Relaxed crystal structures

Ba2DyV3O11 (P21/c), relaxed in r2SCAN:
{"group": "P2_1/c", "cell": {"a": 12.339, "b": 7.665, "c": 11.154, "beta": 104.05}, "sites": [["Ba", "4e", 0.0534, 0.2446, 0.3916], ["Ba", "4e", 0.2738, 0.7251, 0.9464], ["Dy", "4e", 0.4887, 0.4898, 0.7171], ["V", "4e", 0.1812, 0.0165, 0.1754], ["V", "4e", 0.1911, 0.0218, 0.6776], ["V", "4e", 0.4076, 0.2451, 0.9803], ["O", "4e", 0.107, 0.5607, 0.771], ["O", "4e", 0.1191, 0.562, 0.0435], ["O", "4e", 0.122, 0.559, 0.5352], ["O", "4e", 0.1326, 0.5543, 0.2862], ["O", "4e", 0.1644, 0.2518, 0.6683], ["O", "4e", 0.2876, 0.146, 0.4488], ["O", "4e", 0.3143, 0.5589, 0.7233], ["O", "4e", 0.3271, 0.5434, 0.2078], ["O", "4e", 0.3872, 0.0296, 1.0034], ["O", "4e", 0.4801, 0.2313, 0.3633], ["O", "4e", 0.4924, 0.2002, 0.6238]]}
